Relaxed structures from a DFT study of interstitial H near the interface of SiO2 on Si(110)

They can include metastable forms and reference structures, such as a clean host or a free molecule. Learned potentials proposed many of the starting structures, and made any amorphous part.

A periodic cell (H7O73Si152, charge +1), relaxed in HSE06:
232
Lattice="10.8886 0 0 0 11.5491 0 -0.1241 0.8352 31.0585" pbc="T T T"
Si 1.53 4.095 0.548
Si 1.511 0.315 0.64
Si 7.929 2.164 0.649
Si 2.869 6.048 0.692
Si 7.959 6.084 0.658
Si 1.442 7.9 0.692
Si 2.729 9.867 0.733
Si 2.914 2.201 0.788
Si 8.061 9.93 0.821
Si 6.627 0.217 0.854
Si 6.675 4.135 0.87
Si 6.686 8.036 0.876
Si 9.507 2.202 2.449
Si 0.03 4.118 2.442
Si 0.013 0.3 2.508
Si 9.522 6.041 2.462
Si -0.007 7.96 2.563
Si 9.544 9.911 2.628
Si 4.073 6.042 2.71
Si 3.996 9.885 2.716
Si 5.345 0.252 2.782
Si 4.059 2.21 2.806
Si 5.402 4.123 2.801
Si 5.38 7.995 2.791
Si 1.294 0.284 4.514
Si 8.185 2.198 4.457
Si 1.287 4.129 4.478
Si 8.189 6.044 4.464
Si 1.298 7.966 4.538
Si 6.821 0.272 4.585
Si 2.633 2.209 4.625
Si 6.84 4.123 4.609
Si 2.651 6.046 4.561
Si 6.832 7.972 4.606
Si 2.632 9.899 4.593
Si 8.181 9.901 4.56
Si 9.499 2.198 6.418
Si 10.846 4.128 6.425
Si 9.496 6.053 6.429
Si 5.421 0.279 6.479
Si 10.852 0.277 6.456
Si 4.057 2.206 6.494
Si 5.429 4.126 6.491
Si 4.057 6.045 6.457
Si 5.422 7.972 6.491
Si 10.852 7.971 6.473
Si 4.056 9.9 6.474
Si 9.507 9.899 6.491
Si 8.129 2.201 8.343
Si 1.336 4.127 8.348
Si 1.344 0.276 8.371
Si 6.77 0.277 8.398
Si 2.697 2.204 8.403
Si 6.774 4.127 8.407
Si 2.701 6.049 8.378
Si 8.127 6.054 8.354
Si 1.345 7.974 8.384
Si 6.768 7.976 8.417
Si 2.703 9.899 8.402
Si 8.126 9.9 8.395
Si 4.052 2.202 10.323
Si 9.501 2.2 10.257
Si -0.034 4.13 10.267
Si 5.411 4.128 10.323
Si 4.056 6.053 10.302
Si 9.499 6.057 10.266
Si -0.024 7.977 10.304
Si 5.414 7.978 10.342
Si 4.053 9.899 10.336
Si 9.504 9.898 10.3
Si -0.029 11.823 10.287
Si 5.409 11.825 10.316
Si 2.672 2.201 12.226
Si 8.133 2.199 12.173
Si 1.326 4.135 12.192
Si 6.784 4.133 12.228
Si 2.686 6.059 12.208
Si 8.143 6.059 12.19
Si 1.326 7.98 12.242
Si 8.15 9.9 12.222
Si 1.325 11.817 12.217
Si 6.782 11.815 12.22
Si 6.782 7.985 12.263
Si 2.69 9.9 12.262
Si 4.068 2.192 14.113
Si 9.519 2.201 14.065
Si -0.032 4.132 14.112
Si 5.395 4.13 14.13
Si 4.065 6.078 14.109
Si 9.496 6.064 14.106
Si -0.037 11.814 14.139
Si 5.407 11.82 14.129
Si -0.026 7.981 14.177
Si 5.414 7.99 14.193
Si 4.037 9.899 14.207
Si 9.49 9.886 14.158
Si 8.121 2.199 15.93
Si 1.451 4.122 15.944
Si 8.071 6.049 15.967
Si 2.703 6.087 16.005
Si 8.061 9.886 16.033
Si 6.754 11.828 16.048
Si 1.393 11.873 16.018
Si 2.803 2.206 16.076
Si 6.739 4.121 16.051
Si 1.29 7.983 16.14
Si 6.689 7.969 16.182
Si 2.697 9.89 16.18
Si 9.441 2.597 17.813
Si 9.475 5.964 17.806
Si 0.191 4.242 17.859
Si 9.379 9.857 17.944
Si 0.144 11.487 17.943
Si 4.133 2.187 18.032
Si 5.415 4.151 18.02
Si 3.982 6.004 17.954
Si 10.714 7.928 18.023
Si 5.466 11.801 18.008
Si 5.29 7.923 18.163
Si 4.028 9.963 18.174
H 10.045 1.184 18.312
O 8.439 2.918 19.039
O 8.551 5.622 19.131
H 3.213 2.179 19.206
O 0.984 4.292 19.302
O 3.023 5.952 19.286
O 8.586 10.143 19.35
O 0.964 11.436 19.328
O 6.461 11.711 19.312
O 6.288 4.288 19.421
O 6.085 7.658 19.592
O 3.234 10.241 19.604
Si 7.869 4.283 19.729
Si 1.887 5.297 20.218
Si 0.298 7.889 20.327
Si 7.451 10.858 20.257
Si 1.857 10.577 20.395
O 0.981 6.496 20.802
O 1.162 9.18 20.777
H 9.862 7.983 20.962
Si 6.126 8.177 21.123
O 6.687 9.693 21.063
O 8.283 4.175 21.251
O 8.096 11.9 21.301
O 2.524 4.485 21.435
O 1.933 11.456 21.724
O 4.653 8.218 21.797
O 7.014 7.205 22.081
O 3.079 2.08 22.346
O 4.955 3.941 22.352
Si 3.362 3.659 22.519
Si 8.724 4.603 22.732
Si 7.709 0.818 22.806
O 6.631 2.008 22.803
O 9.198 6.155 22.813
Si 2.071 0.968 22.943
O 9.943 3.684 23.213
Si 8.115 7.269 23.293
O 0.699 1.68 23.415
Si 6.085 3.402 23.393
Si 4.464 8.332 23.405
O 8.433 8.86 23.448
O 7.01 11.139 23.545
O 9.04 1.238 23.584
O 7.358 4.382 23.587
O 3.241 9.3 23.758
Si 10.205 2.275 23.973
O 2.939 4.027 24.042
O 4.104 6.866 24.002
O 5.85 8.892 24.037
Si 7.244 9.702 24.202
O 2.681 11.77 24.238
O 0.808 10.054 24.596
H 0.375 9.211 24.729
O 5.34 3.264 24.829
O 7.845 6.847 24.849
Si 2.401 10.258 24.759
Si 3.891 3.787 25.343
Si 3.603 6.695 25.539
O 10.121 2.544 25.571
O 2.003 6.959 25.649
O 7.617 9.939 25.749
O 10.295 7.156 25.941
O 9.076 4.883 26.132
O 3.994 5.224 26.082
Si 8.817 6.476 26.097
H 6.688 0.713 26.281
O 3.253 2.675 26.303
O 2.882 10.014 26.286
O 4.373 7.835 26.369
Si 0.814 7.033 26.741
Si 9.471 3.443 26.754
Si 6.787 10.892 26.782
O 5.328 10.264 26.952
Si 4.09 9.268 27.067
O 8.143 2.805 27.433
O 8.134 7.033 27.445
O 1.386 1.294 27.606
Si 2.659 2.273 27.74
O 0.898 5.758 27.695
O 1.019 8.304 27.699
O 10.496 3.59 27.997
O 7.5 10.869 28.228
O 9.881 12.018 28.381
O 2.19 3.624 28.502
O 9.699 9.421 28.528
O 3.762 1.49 28.627
Si 0.812 4.457 28.619
O 3.878 8.895 28.627
O 7.382 4.952 28.731
Si 7.462 3.357 28.797
Si 7.416 6.548 28.803
Si 0.556 12.111 28.779
O 5.943 2.84 28.883
O 5.908 7.133 28.881
Si 0.371 9.175 28.876
O 1.127 10.605 28.948
Si 8.941 10.8 28.903
Si 4.762 7.99 29.644
Si 4.811 2.059 29.712
O 8.308 2.923 30.12
O 8.288 6.98 30.11
O 0.689 1.318 30.205
O 0.577 4.853 30.168
O 0.492 8.502 30.336
O 3.755 7.003 30.442
O 8.831 10.878 30.505
O 5.525 0.896 30.574
O 4.003 3.029 30.721
O 5.515 8.984 30.665
H 3.551 10.702 30.655
H 5.586 5.029 30.803

A periodic cell (H7O73Si152, net moment 1 μB), relaxed in HSE06:
232
Lattice="10.8886 0 0 0 11.5491 0 -0.1241 0.8352 31.0585" pbc="T T T"
Si 1.527 4.086 0.546
Si 1.514 0.31 0.641
Si 7.932 2.16 0.654
Si 2.867 6.041 0.691
Si 7.959 6.08 0.666
Si 1.441 7.895 0.691
Si 2.731 9.862 0.735
Si 2.915 2.196 0.792
Si 8.064 9.927 0.82
Si 6.629 0.213 0.857
Si 6.676 4.131 0.874
Si 6.686 8.032 0.877
Si 0.032 4.111 2.445
Si 0.015 0.293 2.508
Si 9.508 2.196 2.454
Si 9.523 6.035 2.467
Si -0.004 7.954 2.564
Si 9.545 9.904 2.628
Si 4.071 6.036 2.71
Si 3.998 9.88 2.718
Si 5.349 0.246 2.786
Si 4.06 2.204 2.81
Si 5.403 4.117 2.802
Si 5.382 7.989 2.793
Si 1.295 0.276 4.517
Si 8.188 2.191 4.463
Si 1.289 4.122 4.483
Si 8.192 6.037 4.468
Si 1.3 7.959 4.539
Si 6.824 0.265 4.59
Si 2.635 2.201 4.629
Si 6.841 4.117 4.61
Si 2.654 6.039 4.566
Si 6.833 7.964 4.609
Si 2.636 9.892 4.595
Si 8.184 9.894 4.562
Si 9.502 2.19 6.427
Si 10.851 4.12 6.432
Si 9.5 6.044 6.433
Si 5.426 0.271 6.485
Si 10.855 0.269 6.46
Si 4.059 2.197 6.497
Si 5.432 4.117 6.491
Si 4.06 6.037 6.463
Si 5.426 7.963 6.496
Si 10.856 7.963 6.475
Si 4.059 9.892 6.476
Si 9.508 9.891 6.494
Si 1.347 0.266 8.377
Si 6.774 0.268 8.405
Si 2.702 2.194 8.408
Si 8.135 2.192 8.355
Si 1.34 4.117 8.358
Si 6.777 4.116 8.405
Si 2.706 6.04 8.387
Si 8.13 6.044 8.356
Si 1.349 7.965 8.386
Si 6.771 7.966 8.422
Si 2.709 9.891 8.404
Si 8.13 9.891 8.399
Si 4.056 2.191 10.328
Si 9.504 2.189 10.274
Si -0.029 4.12 10.279
Si 5.417 4.116 10.318
Si 4.061 6.042 10.314
Si 9.503 6.046 10.268
Si -0.021 7.966 10.304
Si 4.06 9.889 10.335
Si 9.508 9.888 10.304
Si -0.024 11.813 10.295
Si 5.417 11.816 10.325
Si 5.421 7.968 10.35
Si 2.673 2.191 12.228
Si 8.147 2.187 12.201
Si 1.327 4.125 12.21
Si 6.794 4.118 12.216
Si 2.692 6.047 12.224
Si 8.149 6.047 12.192
Si 1.328 7.966 12.238
Si 8.162 9.89 12.231
Si 1.328 11.806 12.227
Si 6.79 11.804 12.233
Si 6.792 7.976 12.271
Si 2.688 9.886 12.251
Si 4.066 2.18 14.114
Si 9.528 2.186 14.104
Si -0.023 4.119 14.137
Si 5.403 4.112 14.108
Si 4.08 6.063 14.124
Si 9.503 6.053 14.108
Si 5.393 11.8 14.128
Si -0.017 7.963 14.176
Si 5.419 7.985 14.198
Si 4.032 9.882 14.188
Si 9.505 9.883 14.165
Si -0.017 11.81 14.16
Si 8.15 2.174 15.981
Si 1.45 4.088 15.977
Si 6.783 4.094 15.991
Si 2.734 6.037 16.039
Si 8.071 6.056 15.963
Si 8.074 9.904 16.037
Si 6.742 11.827 16.036
Si 2.789 2.165 16.069
Si 1.32 7.948 16.126
Si 2.671 9.874 16.132
Si 1.361 11.84 16.079
Si 6.701 7.986 16.187
Si 9.495 6.037 17.786
Si 0.148 4.272 17.875
Si 9.427 9.985 17.929
Si 4.152 2.169 18.006
Si 5.525 4.072 17.964
Si 4.077 5.941 17.972
Si 10.715 8.006 17.968
Si 5.42 11.739 17.996
Si 0.001 11.827 17.989
Si 9.189 1.907 18.066
Si 3.951 9.935 18.129
Si 5.282 7.921 18.163
H 8.113 1.089 18.67
O 9.134 3.223 19.076
O 8.569 5.779 19.141
H 3.25 2.219 19.194
O 6.571 4.027 19.249
O 0.99 4.393 19.288
O 3.161 5.872 19.333
O 8.537 10.102 19.318
O 6.274 11.534 19.387
O 0.871 11.651 19.374
O 3.087 10.251 19.51
O 6.068 7.667 19.608
Si 8.096 4.327 19.672
Si 1.927 5.345 20.214
Si 7.421 10.8 20.25
Si 0.285 7.94 20.264
Si 1.749 10.68 20.332
O 0.995 9.315 20.739
O 1.103 6.62 20.755
H 9.848 7.899 20.903
Si 6.127 8.152 21.142
O 6.762 9.631 21.148
O 8.292 4.245 21.242
O 8.045 11.898 21.262
O 2.467 4.516 21.476
O 1.956 11.475 21.711
O 4.644 8.227 21.803
O 6.974 7.162 22.127
O 4.934 3.977 22.347
O 3.076 2.107 22.369
Si 3.34 3.69 22.526
Si 8.731 4.624 22.728
Si 7.685 0.83 22.763
O 6.605 2.021 22.77
Si 2.069 0.977 22.93
O 9.204 6.174 22.853
O 9.95 3.705 23.215
Si 8.093 7.265 23.314
O 0.692 1.68 23.415
Si 6.076 3.418 23.365
Si 4.449 8.344 23.405
O 9.024 1.263 23.527
O 8.409 8.856 23.466
O 7.007 11.164 23.548
O 7.362 4.379 23.576
O 3.209 9.288 23.765
Si 10.193 2.28 23.948
O 4.109 6.874 24.011
O 2.935 4.052 24.059
O 5.82 8.925 24.052
Si 7.225 9.721 24.194
O 2.672 11.776 24.235
H 0.384 9.198 24.641
O 0.794 10.062 24.632
O 5.344 3.274 24.812
Si 2.39 10.268 24.758
O 7.823 6.845 24.874
Si 3.901 3.796 25.341
Si 3.607 6.696 25.543
O 10.093 2.53 25.555
O 2.004 6.947 25.656
O 7.602 9.958 25.745
O 10.292 7.146 25.943
O 9.069 4.878 26.141
O 4.011 5.229 26.092
Si 8.812 6.472 26.104
H 6.662 0.726 26.29
O 3.273 2.679 26.306
O 2.888 10.028 26.286
O 4.366 7.839 26.379
Si 9.466 3.432 26.744
Si 0.811 7.028 26.739
Si 6.779 10.904 26.784
O 5.328 10.265 26.98
Si 4.084 9.273 27.072
O 8.142 2.799 27.439
O 8.144 7.031 27.459
O 1.396 1.293 27.601
Si 2.668 2.274 27.735
O 0.89 5.759 27.703
O 1.018 8.301 27.697
O 10.503 3.576 27.981
O 7.506 10.886 28.224
O 9.89 12.022 28.381
O 2.193 3.623 28.497
O 9.701 9.426 28.525
O 3.765 1.489 28.629
Si 0.81 4.448 28.614
O 3.87 8.893 28.633
O 7.381 4.95 28.736
Si 7.464 3.355 28.802
Si 7.417 6.545 28.809
Si 0.566 12.111 28.775
O 5.945 2.838 28.889
O 5.908 7.132 28.883
Si 0.372 9.175 28.872
O 1.133 10.603 28.942
Si 8.945 10.807 28.9
Si 4.76 7.987 29.644
Si 4.813 2.056 29.717
O 8.312 2.921 30.124
O 8.287 6.976 30.117
O 0.701 1.315 30.202
O 0.572 4.835 30.166
O 0.492 8.504 30.333
O 3.756 6.997 30.442
O 8.832 10.88 30.502
O 5.525 0.892 30.578
O 4.003 3.027 30.723
O 5.515 8.98 30.665
H 3.55 10.698 30.654
H 5.592 5.025 30.802

A periodic cell (H7O73Si152, charge -1), relaxed in HSE06:
232
Lattice="10.8886 0 0 0 11.5491 0 -0.1241 0.8352 31.0585" pbc="T T T"
Si 1.519 4.096 0.539
Si 1.502 0.314 0.637
Si 7.92 2.165 0.654
Si 2.862 6.048 0.688
Si 7.95 6.088 0.654
Si 1.432 7.9 0.683
Si 2.722 9.867 0.733
Si 6.614 0.218 0.85
Si 2.902 2.201 0.783
Si 8.052 9.933 0.812
Si 6.667 4.138 0.869
Si 6.674 8.039 0.868
Si 0.021 4.12 2.436
Si 0.003 0.299 2.503
Si 9.497 2.203 2.45
Si 9.51 6.043 2.46
Si 10.874 7.96 2.556
Si 9.532 9.91 2.621
Si 4.062 6.044 2.707
Si 3.987 9.886 2.716
Si 5.337 0.253 2.778
Si 4.049 2.212 2.797
Si 5.394 4.125 2.798
Si 5.373 7.996 2.786
Si 1.283 0.284 4.513
Si 8.177 2.199 4.46
Si 1.276 4.131 4.475
Si 8.181 6.045 4.465
Si 1.286 7.967 4.535
Si 6.812 0.273 4.583
Si 2.625 2.21 4.615
Si 6.829 4.125 4.609
Si 2.643 6.048 4.561
Si 6.821 7.973 4.605
Si 2.624 9.9 4.593
Si 8.174 9.902 4.559
Si 9.489 2.2 6.424
Si 10.839 4.131 6.426
Si 9.486 6.054 6.434
Si 5.415 0.28 6.478
Si 10.844 0.278 6.458
Si 4.047 2.207 6.482
Si 5.422 4.127 6.492
Si 4.048 6.047 6.46
Si 5.415 7.973 6.494
Si 10.845 7.972 6.473
Si 4.047 9.901 6.476
Si 9.496 9.9 6.494
Si 1.328 4.128 8.35
Si 1.335 0.276 8.375
Si 6.761 0.277 8.4
Si 2.692 2.204 8.39
Si 8.123 2.203 8.352
Si 6.763 4.129 8.413
Si 2.696 6.05 8.384
Si 8.119 6.056 8.362
Si 1.337 7.974 8.386
Si 6.757 7.977 8.423
Si 2.697 9.9 8.406
Si 8.12 9.9 8.403
Si 5.402 0.278 10.316
Si 4.039 2.203 10.306
Si 9.497 2.201 10.266
Si -0.04 4.135 10.271
Si 5.402 4.128 10.328
Si 4.044 6.054 10.315
Si 9.49 6.059 10.278
Si -0.027 7.977 10.309
Si 4.044 9.9 10.342
Si 9.499 9.898 10.311
Si -0.033 11.823 10.297
Si 5.407 7.979 10.352
Si 2.664 2.204 12.201
Si 8.133 2.2 12.184
Si 1.311 4.135 12.2
Si 6.778 4.129 12.233
Si 2.679 6.057 12.229
Si 8.136 6.056 12.21
Si 8.149 9.902 12.24
Si 1.312 11.823 12.233
Si 6.783 11.816 12.216
Si 1.314 7.982 12.254
Si 6.78 7.988 12.273
Si 2.68 9.905 12.269
Si 4.01 2.186 14.102
Si 9.514 2.198 14.081
Si -0.022 4.123 14.141
Si 5.386 4.092 14.127
Si 9.48 6.048 14.139
Si 4.085 6.065 14.12
Si 5.396 11.853 14.107
Si -0.055 7.981 14.186
Si 5.405 8.001 14.2
Si 4.04 9.921 14.207
Si 9.476 9.911 14.191
Si -0.025 11.825 14.177
Si 1.544 4.008 15.907
Si 8.184 2.203 15.999
Si 2.697 6.037 15.996
Si 8.031 6.031 16.006
Si 6.723 11.888 16.039
Si 6.727 4.065 16.056
Si 1.336 7.975 16.097
Si 2.652 9.936 16.139
Si 8.035 9.934 16.079
Si 1.388 11.947 16.069
Si 2.971 2.162 16.176
Si 6.691 7.992 16.188
Si 9.573 5.956 17.745
Si 0.215 4.185 17.77
Si 9.631 2.356 17.876
Si 4.014 5.963 17.93
Si 10.729 7.979 17.925
Si 9.467 9.972 17.929
Si 5.462 11.792 18.029
Si -0.027 11.854 17.979
Si 5.468 4.117 18.072
Si 5.245 7.939 18.134
Si 3.959 9.993 18.127
Si 4.427 2.168 18.843
H 2.966 2.165 19.098
O 8.592 2.829 19.077
O 0.986 4.338 19.243
O 8.833 5.572 19.178
O 6.592 11.454 19.186
O 6.51 4.429 19.33
O 3.088 5.929 19.292
O 8.75 10.031 19.427
O 0.832 11.629 19.375
O 3.088 10.284 19.516
O 6.06 7.678 19.571
Si 8.063 4.24 19.678
H 5.014 2.144 20.229
Si 1.885 5.322 20.163
Si 0.271 7.915 20.229
Si 7.556 10.75 20.237
Si 1.726 10.666 20.317
O 1.036 6.568 20.74
O 1.016 9.273 20.719
H 9.834 7.903 20.869
Si 6.134 8.154 21.101
O 6.79 9.626 21.115
O 8.355 4.128 21.243
O 8.089 11.874 21.276
O 2.466 4.505 21.428
O 1.911 11.451 21.717
O 4.657 8.246 21.78
O 6.967 7.157 22.098
O 4.918 3.964 22.337
O 3.039 2.098 22.366
Si 3.321 3.681 22.489
Si 8.734 4.59 22.713
Si 7.683 0.817 22.756
O 6.586 1.993 22.763
O 9.189 6.148 22.821
Si 2.042 0.962 22.921
Si 6.063 3.4 23.342
O 9.956 3.711 23.271
Si 8.085 7.242 23.282
O 0.668 1.655 23.43
Si 4.458 8.341 23.379
O 8.413 8.832 23.449
O 7.349 4.361 23.547
O 7.009 11.144 23.538
O 8.994 1.273 23.557
O 3.22 9.287 23.749
Si 10.181 2.271 23.97
O 2.919 4.055 24.026
O 4.104 6.874 23.985
O 5.826 8.907 24.047
Si 7.233 9.701 24.177
O 2.659 11.77 24.23
H 0.432 9.152 24.444
O 0.8 10.014 24.634
Si 2.393 10.258 24.741
O 5.329 3.265 24.794
O 7.816 6.824 24.848
Si 3.884 3.794 25.306
Si 3.596 6.693 25.513
O 10.094 2.508 25.582
O 1.993 6.953 25.628
O 7.61 9.937 25.731
O 10.278 7.131 25.927
O 9.053 4.865 26.139
O 3.993 5.226 26.063
Si 8.798 6.459 26.083
H 6.66 0.706 26.262
O 3.251 2.684 26.282
O 2.892 10.03 26.272
O 4.354 7.827 26.364
Si 0.802 7.03 26.714
Si 9.458 3.426 26.75
Si 6.783 10.887 26.761
O 5.335 10.244 26.966
Si 4.082 9.264 27.054
O 8.134 2.793 27.445
O 8.127 7.026 27.438
O 1.389 1.296 27.592
Si 2.66 2.279 27.715
O 0.893 5.758 27.677
O 1.006 8.296 27.681
O 10.49 3.585 27.99
O 7.505 10.884 28.205
O 9.885 12.021 28.373
O 2.186 3.625 28.484
O 9.695 9.425 28.52
O 3.762 1.496 28.606
Si 0.807 4.458 28.602
O 3.863 8.89 28.617
O 7.379 4.952 28.734
Si 7.457 3.358 28.803
Si 7.41 6.549 28.796
Si 0.562 12.11 28.765
O 5.935 2.85 28.887
O 5.899 7.131 28.874
Si 0.369 9.173 28.857
O 1.129 10.602 28.924
Si 8.939 10.807 28.89
Si 4.751 7.989 29.633
Si 4.8 2.062 29.704
O 8.302 2.923 30.125
O 8.278 6.986 30.103
O 0.695 1.312 30.192
O 0.575 4.855 30.151
O 0.492 8.505 30.319
O 3.748 7.002 30.434
O 8.817 10.885 30.491
O 5.514 0.899 30.566
H 3.537 10.706 30.649
O 3.984 3.029 30.706
O 5.507 8.986 30.651
H 5.583 5.023 30.796

A periodic cell (H6O73Si152), relaxed in r2SCAN:
231
Lattice="10.8886 0 0 0 11.5491 0 -0.1241 0.8352 31.0585" pbc="T T T"
Si 1.536 4.088 0.536
Si 1.516 0.316 0.599
Si 7.933 2.162 0.633
Si 7.967 6.082 0.624
Si 2.873 6.045 0.672
Si 1.445 7.899 0.66
Si 2.735 9.866 0.7
Si 6.64 0.209 0.843
Si 2.92 2.195 0.776
Si 6.675 4.135 0.842
Si 6.7 8.039 0.843
Si 8.086 9.931 0.793
Si 9.508 2.197 2.435
Si 0.034 4.112 2.433
Si 9.521 6.036 2.441
Si 0.017 0.293 2.478
Si -0.001 7.953 2.54
Si 9.547 9.903 2.615
Si 4.071 6.041 2.696
Si 3.998 9.88 2.69
Si 5.352 0.244 2.768
Si 4.06 2.203 2.798
Si 5.402 4.119 2.776
Si 5.391 7.992 2.764
Si 8.183 2.191 4.45
Si 1.29 0.275 4.499
Si 1.286 4.122 4.478
Si 8.188 6.036 4.452
Si 1.294 7.958 4.526
Si 6.818 0.264 4.581
Si 2.633 2.199 4.62
Si 6.832 4.116 4.594
Si 2.653 6.04 4.558
Si 6.826 7.963 4.596
Si 2.634 9.89 4.573
Si 8.181 9.892 4.553
Si 10.848 0.266 6.45
Si 9.493 2.188 6.42
Si 10.844 4.118 6.433
Si 9.489 6.041 6.426
Si 5.416 0.268 6.479
Si 4.046 2.194 6.5
Si 5.422 4.114 6.484
Si 4.048 6.035 6.467
Si 5.417 7.961 6.489
Si 10.848 7.96 6.467
Si 4.047 9.89 6.466
Si 9.498 9.888 6.492
Si 1.328 0.261 8.38
Si 6.759 0.265 8.406
Si 2.687 2.189 8.418
Si 8.123 2.188 8.352
Si 1.322 4.113 8.373
Si 6.762 4.112 8.405
Si 2.691 6.035 8.398
Si 8.117 6.04 8.355
Si 1.331 7.96 8.388
Si 6.755 7.961 8.424
Si 2.694 9.886 8.398
Si 8.117 9.886 8.404
Si 4.036 2.188 10.346
Si 9.48 2.183 10.28
Si 5.402 4.111 10.325
Si 10.838 4.113 10.3
Si 4.039 6.033 10.335
Si 9.482 6.04 10.277
Si -0.041 7.96 10.312
Si 4.041 9.883 10.333
Si 9.479 9.88 10.324
Si 5.398 11.811 10.329
Si 10.843 11.807 10.305
Si 5.402 7.959 10.356
Si 8.125 2.176 12.211
Si 1.291 4.114 12.248
Si 6.772 4.11 12.23
Si 8.129 6.038 12.208
Si 1.311 7.958 12.249
Si 2.666 9.881 12.249
Si 1.308 11.803 12.239
Si 6.759 11.804 12.244
Si 2.653 2.192 12.256
Si 2.667 6.029 12.256
Si 6.753 7.953 12.294
Si 8.127 9.878 12.26
Si 9.478 2.161 14.133
Si 5.404 4.106 14.144
Si 9.485 6.056 14.13
Si 5.354 11.811 14.137
Si 4.028 2.199 14.163
Si 10.812 4.093 14.178
Si 4.01 6.014 14.197
Si -0.029 7.963 14.193
Si 5.354 7.957 14.218
Si 4.014 9.883 14.18
Si 9.491 9.887 14.186
Si -0.023 11.813 14.181
Si 6.824 4.058 16.01
Si 8.045 6.081 15.983
Si 8.037 9.909 16.045
Si 6.698 11.821 16.04
Si 8.17 2.103 16.072
Si 2.762 2.166 16.149
Si 1.275 3.999 16.121
Si 2.643 5.953 16.144
Si 1.339 7.955 16.133
Si 2.689 9.877 16.134
Si 1.357 11.822 16.111
Si 6.656 7.994 16.188
Si 9.479 6.333 17.788
Si 9.405 10.123 17.913
Si 5.604 4.076 17.992
Si -0.011 4.493 18.035
Si 4.09 5.916 18.026
Si 10.765 8.214 17.965
Si 5.421 11.752 18.026
Si -0.037 11.981 17.99
Si 4.178 2.196 18.073
Si 3.938 9.951 18.148
Si 5.253 7.933 18.163
Si 8.995 1.814 18.265
O 9.472 3.594 18.628
O 6.78 4.047 19.195
O 8.6 5.994 19.185
H 3.295 2.262 19.277
O 8.547 10.103 19.33
O 0.935 4.521 19.368
O 3.223 5.835 19.424
O 6.315 11.579 19.395
O 0.849 11.729 19.372
O 3.025 10.24 19.505
Si 8.29 4.456 19.555
O 6.066 7.671 19.594
Si 1.929 5.435 20.283
Si 0.265 8.041 20.273
Si 1.711 10.747 20.326
Si 7.44 10.82 20.26
O 1.15 6.761 20.761
O 0.905 9.429 20.8
H 9.817 7.926 20.874
O 8.673 4.133 21.065
Si 6.12 8.164 21.126
O 6.751 9.648 21.145
O 8.08 11.88 21.299
O 2.384 4.593 21.57
O 1.995 11.529 21.698
O 4.635 8.232 21.787
O 6.969 7.155 22.092
O 4.906 4.014 22.291
O 3.06 2.161 22.393
Si 3.317 3.743 22.552
Si 8.843 4.613 22.6
O 6.545 1.998 22.719
O 9.237 6.187 22.727
Si 7.669 0.842 22.772
Si 2.078 1.002 22.939
Si 6.082 3.441 23.265
O 10.019 3.754 23.268
O 7.398 4.382 23.308
Si 8.113 7.243 23.255
O 0.678 1.659 23.421
Si 4.448 8.344 23.393
O 8.415 8.837 23.448
O 8.976 1.357 23.542
O 7.029 11.167 23.58
O 3.203 9.284 23.764
Si 10.203 2.301 23.967
O 4.127 6.866 23.998
O 5.823 8.925 24.036
O 2.972 4.089 24.102
Si 7.236 9.704 24.19
O 2.691 11.79 24.234
H 0.377 9.222 24.606
O 0.791 10.088 24.619
O 5.427 3.368 24.759
O 7.853 6.774 24.803
Si 2.391 10.281 24.751
Si 3.982 3.828 25.352
Si 3.636 6.703 25.539
O 10.131 2.509 25.578
O 2.028 6.933 25.641
O 7.604 9.911 25.752
O 10.303 7.133 25.895
O 9.085 4.853 26.131
O 4.072 5.255 26.121
Si 8.826 6.447 26.061
H 6.704 0.709 26.247
O 3.392 2.679 26.31
O 2.878 10.046 26.284
O 4.385 7.871 26.353
Si 0.818 7.019 26.708
Si 9.479 3.412 26.752
Si 6.793 10.896 26.771
O 5.325 10.293 26.98
Si 4.083 9.295 27.062
O 8.142 2.778 27.422
O 8.139 7.026 27.403
O 1.419 1.307 27.539
Si 2.702 2.275 27.707
O 0.873 5.748 27.676
O 1.023 8.298 27.659
O 10.504 3.554 28.001
O 7.511 10.9 28.219
O 9.905 12.036 28.332
O 2.213 3.629 28.458
O 9.707 9.436 28.49
O 3.756 1.464 28.635
Si 0.82 4.441 28.6
O 3.857 8.895 28.618
O 7.382 4.946 28.697
Si 0.587 12.125 28.718
Si 7.459 3.348 28.778
Si 7.419 6.546 28.764
O 5.91 7.138 28.845
Si 0.382 9.182 28.833
O 5.937 2.832 28.862
O 1.148 10.611 28.889
Si 8.962 10.824 28.875
Si 4.763 7.99 29.619
Si 4.816 2.044 29.705
O 0.724 1.335 30.146
O 8.312 2.914 30.099
O 8.297 6.98 30.071
O 0.587 4.836 30.15
O 0.498 8.509 30.295
O 3.769 6.993 30.424
O 8.873 10.905 30.483
O 5.537 0.879 30.56
O 5.524 8.993 30.631
H 3.553 10.699 30.617
O 4.015 3.027 30.711
H 5.594 5.025 30.766
